Relaxed structures from a DFT study of N on O's site in amorphous In-Ga oxide (In:Ga = 1:1)

They can include metastable forms and reference structures, such as a clean host or a free molecule. Learned potentials proposed many of the starting structures, and made any amorphous part.

A periodic cell (Ga36In36NO107, charge -1), relaxed in HSE06:
180
Lattice="13.2056 0 0 0 13.2056 0 0 0 13.2056" pbc="T T T"
Ga 1.877 6.481 0.175
In 10.559 4.598 0.449
In 0.968 3.323 0.646
O 6.382 8.437 0.562
Ga 12.579 8.81 0.583
O 4.471 3.162 0.816
O 7.221 3.451 0.763
Ga 5.794 4.549 0.812
O 9.104 6.287 0.882
O 3.016 7.695 0.941
Ga 2.535 9.485 0.897
In 6.68 12.734 1.047
O 9.701 2.657 1.235
O 11.809 11.097 1.374
O 4.552 0.077 1.518
O 1.647 5.176 1.469
O 1.637 12.032 1.478
In 11.332 1.462 1.624
O 0.767 9.479 1.59
Ga 7.558 9.352 1.69
O 7.799 11.179 1.822
O 2.138 1.927 1.889
O 5.323 5.884 1.946
O 9.352 9.062 1.873
Ga 3.98 1.824 2.029
In 4.858 7.989 2.025
Ga 10.151 7.275 2.095
O 11.812 8.158 2.112
O 11.203 5.482 2.175
O 3.785 9.902 2.209
In 9.835 11.116 2.35
O 12.873 2.766 2.413
Ga 0.152 11.554 2.415
O 10.163 0.015 2.607
In 8.061 2.66 2.552
O 7 0.891 2.688
In 3.616 11.852 2.715
O 12.852 0.113 2.97
Ga 0.853 1.51 3.15
O 6.554 8.768 3.113
O 6.912 4.255 3.368
In 2.306 5.771 3.426
Ga 13.065 8.693 3.385
In 12.002 4.369 3.663
Ga 5.456 5.449 3.741
O 4.479 1.835 3.818
O 9.427 7.018 3.787
O 4.004 7.107 3.79
O 0.981 7.376 3.909
O 9.509 3.391 3.994
O 0.228 10.506 3.973
O 3.893 4.51 4.127
Ga 5.917 0.675 4.176
In 8.491 5.249 4.205
O 2.281 12.347 4.223
O 5.076 12.201 4.326
In 11.173 13.147 4.421
O 10.413 11.09 4.479
O 0.79 4.736 4.579
O 1.52 1.781 4.812
O 6.622 6.521 4.847
Ga 7.087 8.341 4.785
O 11.949 2.624 4.937
O 11.853 8.673 4.917
O 11.515 5.774 5.217
O 7.629 11.698 5.23
Ga 10.286 7.693 5.298
Ga 4.242 3.165 5.38
Ga 2.644 0.483 5.48
O 9.654 0.797 5.539
Ga 10.173 2.561 5.509
O 8.699 8.91 5.454
Ga 1.592 11.045 5.454
In 3.964 8.059 5.611
Ga 12.017 10.466 5.647
Ga 5.889 11.147 5.633
O 6.718 1.178 5.723
In 0.201 6.591 5.711
O 5.752 9.282 5.72
O 12.487 12.392 5.78
O 2.831 9.748 5.926
Ga 9.099 10.667 5.852
In 0.535 3.227 6.035
O 5.871 3.788 6.042
O 8.747 5.314 6.184
Ga 8.101 0.144 6.371
O 3.812 1.547 6.358
O 2.297 6.845 6.357
O 0.373 10.329 6.709
O 3.08 3.889 6.85
O 2.173 12.427 6.786
In 6.8 5.637 6.894
O 10.67 10.331 7.035
In 10.624 5.2 7.134
O 4.834 6.643 7.065
O 10.492 7.354 7.063
O 10.316 3.117 7.206
Ga 6.709 2.664 7.308
Ga 3.271 5.65 7.414
O 5.539 11.687 7.394
O 12.966 4.74 7.517
O 0.079 7.683 7.513
O 8.629 11.804 7.453
O 0.37 1.876 7.554
In 13.049 13.1 7.637
In 1.725 8.987 7.657
O 8.013 1.382 7.871
Ga 3.475 2.342 8.102
O 7.344 7.277 8.122
In 3.649 12.047 8.25
O 11.04 0.021 8.342
O 7.252 4.201 8.329
In 11.446 8.575 8.419
O 5.295 2.416 8.499
Ga 10.288 11.56 8.533
O 3.591 8.892 8.621
In 9.863 1.769 8.78
In 5.472 7.993 8.786
In 7.073 11.32 8.892
O 10.045 5.7 9.042
In 0.528 6.194 8.991
O 3.483 0.688 9.129
O 2.566 5.776 9.088
In 13.105 3.21 9.156
Ga 8.722 6.99 9.274
O 0.852 12.409 9.303
O 2.198 2.903 9.373
O 11.599 10.49 9.529
O 9.723 8.465 9.615
O 1.218 9.612 9.676
O 11.037 3.278 9.809
O 6.419 9.604 9.755
O 5.291 6.264 9.91
O 12.484 7.492 9.941
O 9.039 11.323 9.96
In 5.814 1.283 10.113
Ga 0.069 10.961 10.116
O 4.049 11.367 10.138
In 6.428 4.574 10.206
In 1.747 0.959 10.341
O 6.978 12.827 10.288
O 13.025 1.572 10.429
O 0.526 4.739 10.472
Ga 2.431 4.416 10.605
Ga 10.095 4.812 10.617
In 3.077 9.558 10.626
O 9.664 1.044 10.805
O 8.205 5.908 10.799
O 7.027 2.759 10.902
O 4.344 3.935 10.949
In 9.844 9.723 11.232
Ga 8.692 12.733 11.29
O 4.556 8.333 11.505
In 11.427 2.061 11.608
Ga 4.513 6.478 11.552
Ga 12.121 7.184 11.65
O 4.748 1.099 11.876
O 11.018 5.803 11.911
O 2.792 5.925 11.89
In 6.215 9.589 11.879
O 9.688 3.629 11.984
O 8.157 8.829 12.014
O 13.043 11.361 11.971
In 4.124 12.281 12.047
O 2.231 0.054 12.098
O 2.146 3.043 12.16
Ga 3.961 2.713 12.268
O 11.429 8.806 12.363
O 9.876 11.522 12.37
In 8.203 2.353 12.516
O 5.957 5.697 12.524
N 2.716 10.475 12.532
In 7.789 6.885 12.651
O 5.818 11.39 12.822
Ga 1.435 11.812 12.842
O 7.952 0.351 12.854
O 0.306 7.346 12.908
Ga 11.539 11.958 12.915
O 11.785 0.53 13.069
O 12.221 3.271 13.142
